Relaxed structures: P-62m Pt2Ge(10-10) on F-43m BeS(110)

4 cells of Pt2Ge(10-10) on 6 of BeS(110), with [1-210] along [1-10]; the film is strained by +2.8% and +2.5% in the plane and −4.3% along its normal. The learned potential PET-MAD placed the film on the substrate, for up to three pairs of terminations. DFT then relaxed up to 6 Å on each side of the interface, with the rest of the substrate held and the rest of the film rigid, and the same atoms of each slab alone.

The interface (66 Be, 24 Ge, 48 Pt and 66 S atoms), relaxed in r2SCAN+rVV10:
204
Lattice="6.8798 0 0 0 14.5942 0 0 0 43.2" pbc="T T F"
S 1.717 3.59 7.249
S 5.157 3.59 7.249
S 1.717 8.455 7.249
S 5.157 8.455 7.249
S 1.717 13.319 7.249
S 5.157 13.319 7.249
Be 3.438 4.526 7.74
Be 6.877 4.526 7.74
Be 3.438 9.39 7.74
Be 6.877 9.39 7.74
Be 3.438 14.255 7.74
Be 6.877 14.255 7.74
Be 1.722 2.434 8.999
Be 5.162 2.434 8.999
Be 1.722 7.299 8.999
Be 5.162 7.299 8.999
Be 1.722 12.164 8.999
Be 5.162 12.164 8.999
S 0.002 1.22 9.056
S 3.441 1.22 9.056
S 0.002 6.085 9.056
S 3.441 6.085 9.056
S 0.002 10.949 9.056
S 3.441 10.949 9.056
S 1.72 3.641 10.755
S 5.16 3.641 10.755
Be 0.001 4.861 10.785
Be 3.441 4.861 10.785
S 1.72 8.506 10.755
S 5.16 8.506 10.755
Be 0.001 9.726 10.785
Be 3.441 9.726 10.785
S 1.72 13.371 10.755
S 5.16 13.371 10.755
Be 0.001 14.591 10.785
Be 3.441 14.591 10.785
S 0 1.216 12.478
S 3.44 1.216 12.478
Be 1.72 2.432 12.478
Be 5.16 2.432 12.478
S 0 6.081 12.478
S 3.44 6.081 12.478
Be 1.72 7.297 12.478
Be 5.16 7.297 12.478
S 0 10.946 12.478
S 3.44 10.946 12.478
Be 1.72 12.162 12.478
Be 5.16 12.162 12.478
Be 0 0 14.198
Be 3.44 0 14.198
S 1.72 3.649 14.198
S 5.16 3.649 14.198
Be 0 4.865 14.198
Be 3.44 4.865 14.198
S 1.72 8.513 14.198
S 5.16 8.513 14.198
Be 0 9.729 14.198
Be 3.44 9.729 14.198
S 1.72 13.378 14.198
S 5.16 13.378 14.198
S 0 1.216 15.918
S 3.44 1.216 15.918
Be 1.72 2.432 15.918
Be 5.16 2.432 15.918
S 0 6.081 15.918
S 3.44 6.081 15.918
Be 1.72 7.297 15.918
Be 5.16 7.297 15.918
S 0 10.946 15.918
S 3.44 10.946 15.918
Be 1.72 12.162 15.918
Be 5.16 12.162 15.918
Be 0 0 17.638
Be 3.44 0 17.638
S 1.72 3.649 17.638
S 5.16 3.649 17.638
Be 0 4.865 17.638
Be 3.44 4.865 17.638
S 1.72 8.513 17.638
S 5.16 8.513 17.638
Be 0 9.729 17.638
Be 3.44 9.729 17.638
S 1.72 13.378 17.638
S 5.16 13.378 17.638
S 0 1.216 19.358
S 3.44 1.216 19.358
Be 1.72 2.432 19.358
Be 5.16 2.432 19.358
S 0 6.081 19.358
S 3.44 6.081 19.358
Be 1.72 7.297 19.358
Be 5.16 7.297 19.358
S 0 10.946 19.358
S 3.44 10.946 19.358
Be 1.72 12.162 19.358
Be 5.16 12.162 19.358
Be 3.427 0.003 21.078
Be 6.849 0.008 21.081
S 1.698 3.645 21.059
S 5.154 3.656 21.089
Be 3.43 4.853 21.069
Be 6.873 4.878 21.1
S 1.709 8.499 21.058
S 5.15 8.51 21.061
Be 3.417 9.719 21.058
Be 6.871 9.733 21.097
S 1.693 13.4 21.061
S 5.143 13.384 21.064
Be 1.656 2.387 22.737
S 3.384 10.993 22.724
S 3.41 1.241 22.791
S 6.802 1.185 22.835
Be 5.126 2.417 22.772
S 3.461 6.042 22.811
Be 1.733 7.291 22.776
Be 5.162 7.268 22.759
S 6.847 10.96 22.83
Be 1.661 12.161 22.751
Be 5.117 12.16 22.766
S 0 6.082 22.852
S 5.113 8.617 24.326
S 1.725 3.665 24.375
Be 3.472 4.729 24.419
S 1.749 8.528 24.416
Be 3.412 9.793 24.387
S 1.598 13.466 24.401
Be 3.381 0.07 24.523
Be 0.003 9.669 24.532
S 4.971 13.236 24.527
Be 0.039 4.925 24.645
S 5.288 3.547 24.674
Be 6.665 14.537 24.686
Pt 5.979 1.692 26.111
Pt 4.243 11.658 26.27
Ge 1.42 2.379 26.365
Pt 4.384 4.979 26.514
Pt 4.935 7.809 26.473
Pt 0.172 6.059 26.63
Ge 2.548 6.627 26.625
Ge 2.462 13.394 26.634
Pt 3.384 1.034 26.668
Ge 2.253 10.201 26.772
Pt 6.682 10.046 26.926
Pt 0.099 14.004 27.223
Pt 1.842 4.238 27.891
Ge 5.875 11.951 28.303
Pt 4.269 2.961 28.405
Ge 6.18 4.63 28.443
Pt 1.67 8.238 28.37
Pt 4.025 10.099 28.529
Pt 1.561 11.986 28.501
Pt 4.221 13.795 28.541
Ge 5.969 1.131 28.593
Ge 6.015 8.237 28.588
Pt 4.024 6.497 28.714
Pt 2.103 1.14 29.149
Pt 0.006 6.447 30.042
Pt 0.012 10.158 30.037
Pt 0.119 2.877 30.057
Pt 0.062 13.872 30.12
Ge 2.629 3.269 30.282
Ge 2.55 13.584 30.343
Ge 2.398 6.582 30.413
Ge 2.449 10.076 30.359
Pt 4.759 4.671 30.72
Pt 4.677 8.364 30.73
Pt 4.805 12 30.688
Pt 4.713 1.06 30.773
Pt 1.346 1.054 31.873
Pt 1.346 4.702 31.873
Pt 1.346 8.351 31.873
Pt 1.346 11.999 31.873
Ge 5.777 2.864 32.212
Ge 5.777 6.513 32.212
Ge 5.777 10.161 32.212
Ge 5.777 13.81 32.212
Pt 3.418 2.882 32.612
Pt 3.418 6.53 32.612
Pt 3.418 10.179 32.612
Pt 3.418 13.827 32.612
Pt 0.512 2.885 33.914
Pt 0.512 6.534 33.914
Pt 0.512 10.182 33.914
Pt 0.512 13.831 33.914
Ge 2.435 1.058 34.188
Ge 2.435 4.707 34.188
Ge 2.435 8.355 34.188
Ge 2.435 12.004 34.188
Pt 5.044 1.06 34.368
Pt 5.044 4.709 34.368
Pt 5.044 8.358 34.368
Pt 5.044 12.006 34.368
Pt 3.18 2.883 35.663
Pt 3.18 6.532 35.663
Pt 3.18 10.18 35.663
Pt 3.18 13.829 35.663
Pt 0.697 1.062 36.002
Ge 5.796 2.884 36.011
Pt 0.697 4.711 36.002
Ge 5.796 6.532 36.011
Pt 0.697 8.36 36.002
Ge 5.796 10.181 36.011
Pt 0.697 12.008 36.002
Ge 5.796 13.829 36.011

The strained slab of P-62m Pt2Ge(10-10) alone (24 Ge and 48 Pt atoms), relaxed in r2SCAN+rVV10:
72
Lattice="6.8798 0 0 0 14.5942 0 0 0 23.04" pbc="T T F"
Pt 3.919 11.978 6.85
Pt 3.891 1.032 6.856
Ge 2.188 2.871 6.888
Pt 3.919 4.681 6.85
Ge 2.187 6.491 6.888
Pt 3.889 8.329 6.856
Ge 2.187 10.168 6.888
Ge 2.188 13.788 6.887
Pt 6.561 2.871 7.229
Pt 6.56 6.49 7.229
Pt 6.56 10.169 7.229
Pt 6.56 13.787 7.229
Ge 5.755 1.032 8.635
Ge 5.755 8.329 8.635
Pt 1.511 1.033 8.669
Pt 1.52 4.682 8.709
Ge 5.758 4.681 8.663
Pt 1.51 8.33 8.667
Pt 1.52 11.979 8.71
Ge 5.758 11.978 8.663
Pt 3.903 2.859 8.909
Pt 3.903 6.501 8.91
Pt 3.903 10.156 8.909
Pt 3.903 13.799 8.909
Pt 6.757 2.851 10.264
Pt 6.757 6.514 10.264
Pt 6.757 10.147 10.264
Pt 6.757 13.811 10.264
Ge 2.285 2.861 10.629
Ge 2.285 6.516 10.629
Ge 2.285 10.157 10.629
Ge 2.285 13.813 10.629
Pt 4.655 1.032 10.955
Pt 4.656 4.68 10.963
Pt 4.655 8.329 10.955
Pt 4.656 11.977 10.964
Pt 1.247 1.038 12.094
Pt 1.247 4.687 12.094
Pt 1.247 8.335 12.094
Pt 1.247 11.984 12.094
Ge 5.678 2.849 12.432
Ge 5.678 6.497 12.432
Ge 5.678 10.146 12.432
Ge 5.678 13.794 12.432
Pt 3.319 2.867 12.832
Pt 3.319 6.515 12.832
Pt 3.319 10.164 12.832
Pt 3.319 13.812 12.832
Pt 0.413 2.87 14.134
Pt 0.413 6.518 14.134
Pt 0.413 10.167 14.134
Pt 0.413 13.815 14.134
Ge 2.336 1.043 14.408
Ge 2.336 4.691 14.408
Ge 2.336 8.34 14.408
Ge 2.336 11.988 14.408
Pt 4.945 1.045 14.588
Pt 4.945 4.694 14.588
Pt 4.945 8.342 14.588
Pt 4.945 11.991 14.588
Pt 3.082 2.868 15.883
Pt 3.082 6.516 15.883
Pt 3.082 10.165 15.883
Pt 3.082 13.813 15.883
Pt 0.598 1.047 16.222
Ge 5.697 2.868 16.232
Pt 0.598 4.696 16.222
Ge 5.697 6.517 16.232
Pt 0.598 8.344 16.222
Ge 5.697 10.165 16.232
Pt 0.598 11.993 16.222
Ge 5.697 13.814 16.232
